Relaxed surfaces of NbAlO3 (P21)

Miller indices refer to the conventional cell with roughly a = 5.8 Å, b = 5.0 Å, c = 7.2 Å, beta = 90.5°. A slab's termination, or an adsorbate's site, needn't be the most stable one. Unless it was free, the lattice is the bulk crystal's, which may come from another functional.

A (001) slab (8 Al, 8 Nb and 24 O atoms), relaxed in r2SCAN:
40
Lattice="5.0343 0 0 0 5.8061 0 0 0 29.4636" pbc="T T F"
O 3.68 1.465 7.437
O 3.66 4.365 7.442
Al 3.692 0.014 8.263
Al 3.682 2.914 8.271
O 4.853 2.241 9.728
O 2.545 3.486 9.739
O 4.886 5.152 9.692
O 2.549 0.598 9.75
Nb 0.77 0.704 10.963
Nb 0.787 3.618 10.957
Nb 3.257 2.115 11.134
Nb 3.307 5.013 11.105
O 5 2.177 12.328
O 2.395 3.636 12.316
O 0.087 5.052 12.329
O 2.323 0.578 12.4
Al 1.432 5.261 13.736
Al 0.033 2.246 14.094
O 0.973 3.623 14.58
O 0.468 0.649 14.678
O 2.985 5.093 14.786
O 3.49 2.119 14.883
Al 2.55 3.496 15.369
Al 3.949 0.481 15.728
O 2.605 0.69 17.135
O 4.912 2.105 17.147
O 2.482 3.565 17.135
O 4.84 5.164 17.064
Nb 0.74 3.627 18.33
Nb 0.79 0.729 18.359
Nb 3.305 2.124 18.507
Nb 3.287 5.038 18.501
O 0.028 2.256 19.725
O 2.336 3.501 19.735
O 0.031 5.144 19.713
O 2.369 0.59 19.772
Al 1.165 2.828 21.193
Al 1.175 5.728 21.201
O 1.143 1.377 22.022
O 1.163 4.277 22.026

A (011) slab (12 Al, 12 Nb and 36 O atoms), relaxed in r2SCAN with the first 20 atoms held:
60
Lattice="5.8061 0 0 -0.0643 8.9499 0 0 0 26.8345" pbc="T T F"
O 5.125 5.036 11.552
O 2.047 5.112 11.651
O 5.095 1.373 12.905
Al 3.496 2.096 12.866
Nb 3.57 5.581 13.047
Nb 0.661 5.594 13.094
O 2.14 7.175 13.168
O 5.005 7.097 13.263
O 2.12 1.173 13.382
O 3.537 3.605 13.783
O 0.673 3.545 13.891
Al 0.482 1.611 14.24
Al 2.181 8.582 14.234
O 0.583 8.811 14.921
O 3.63 5.773 15.146
Nb 2.107 4.302 15.222
Nb 5.017 4.254 15.227
O 0.552 5.893 15.179
Al 5.196 7.483 15.19
O 3.557 8.441 15.282
O 2.111 7.886 7.657
O 5.005 7.863 7.683
O 5.076 4.172 8.845
Nb 0.66 8.411 8.816
Nb 3.562 8.467 8.826
O 2.182 0.982 8.986
Al 3.583 4.845 9.02
O 5.086 0.917 9.192
O 2.13 3.967 9.186
O 3.532 6.47 9.637
O 0.668 6.403 9.744
Al 2.239 2.374 10.016
Al 0.496 4.401 10.051
O 0.687 2.688 10.789
Al 5.264 1.384 10.98
O 3.608 8.568 10.979
O 0.571 8.677 10.992
O 3.605 2.32 11.119
Nb 2.097 7.141 11.058
Nb 5.019 7.087 11.079
O 5.143 2.2 15.753
O 2.04 2.268 15.854
Al 3.437 8.196 17.045
O 5.063 7.498 17.064
Nb 3.556 2.718 17.235
Nb 0.666 2.865 17.276
O 4.958 4.313 17.373
O 2.18 4.366 17.365
O 2.146 7.192 17.652
O 3.499 0.667 18.079
Al 0.488 7.436 18.304
Al 2.328 5.648 18.601
Al 5.079 4.676 19.165
O 0.637 5.876 19.158
Nb 5.16 1.477 19.348
Nb 1.89 1.561 19.329
O 3.632 2.937 19.338
O 0.45 3.228 19.411
O 0.554 8.8 19.371
O 3.734 5.675 19.545

A (012) slab (16 Al, 16 Nb and 48 O atoms), relaxed in r2SCAN with the first 32 atoms held:
80
Lattice="5.8061 0 0 -0.0643 12.4954 0 0 0 26.0235" pbc="T T F"
O 2.12 3.451 10.81
O 3.63 11.257 11.024
Al 2.246 1.714 11.1
O 0.552 11.359 11.095
Al 5.26 0.359 11.634
O 0.647 1.701 11.824
Al 0.482 3.578 11.764
O 3.621 1.232 12.041
O 3.537 5.61 11.998
Nb 0.661 7.716 12.01
Nb 3.57 7.719 11.962
O 0.673 5.518 12.08
O 2.14 9.182 12.607
O 5.005 9.076 12.671
O 5.125 3.646 13.353
O 5.031 12.237 13.408
O 2.047 3.684 13.471
Al 3.496 0.436 13.612
Nb 5.017 5.742 13.575
Nb 2.107 5.789 13.587
O 2.056 11.89 13.791
O 3.63 7.201 14.005
O 0.552 7.302 14.077
Al 2.181 10.153 14.081
Al 5.196 8.798 14.616
Al 0.417 12.017 14.746
O 0.583 10.14 14.805
Nb 3.57 3.662 14.943
O 3.537 1.554 14.979
Nb 0.661 3.659 14.992
O 3.557 9.671 15.022
O 0.673 1.461 15.061
O 4.754 7.876 7.298
O 5.028 11.918 7.522
O 2.137 12.044 7.519
Nb 5.139 1.458 7.701
Nb 2.213 1.591 7.718
Al 3.297 8.541 7.721
O 1.884 7.584 7.801
O 0.669 3.036 8.048
O 3.933 3.046 7.993
Al 0.115 7.722 8.547
Al 5.242 4.239 8.701
O 0.427 5.812 8.763
Al 2.105 6.267 9
O 0.605 9.571 9.039
O 3.482 9.735 8.952
Nb 0.665 11.832 8.985
Nb 3.577 11.878 8.992
O 3.521 5.344 9.17
O 2.2 0.804 9.62
O 5.1 0.704 9.707
O 5.083 7.733 10.348
O 2.092 7.554 10.415
O 5.095 3.767 10.46
Nb 2.08 9.843 10.562
Nb 5.002 9.825 10.572
Al 3.516 4.451 10.686
O 5.028 5.077 15.583
O 2.151 5.152 15.623
O 5.063 12.039 16.268
O 1.887 12.056 16.339
O 5.12 8.211 16.353
Nb 2.057 1.711 16.61
Nb 4.996 1.66 16.583
Al 3.584 9.026 16.683
O 2.312 7.853 16.868
O 3.57 3.081 16.973
O 0.452 3.356 17.127
Al 2.394 6.073 17.184
Al 5.282 5.027 17.404
Al 0.664 8.153 17.471
O 0.716 6.267 17.825
Nb 3.382 12.071 17.792
O 3.669 10.187 17.936
Nb 0.602 11.723 17.86
O 3.802 5.627 18.016
O 0.7 9.799 18.157
O 5.017 0.521 18.562
O 2.033 0.704 18.554
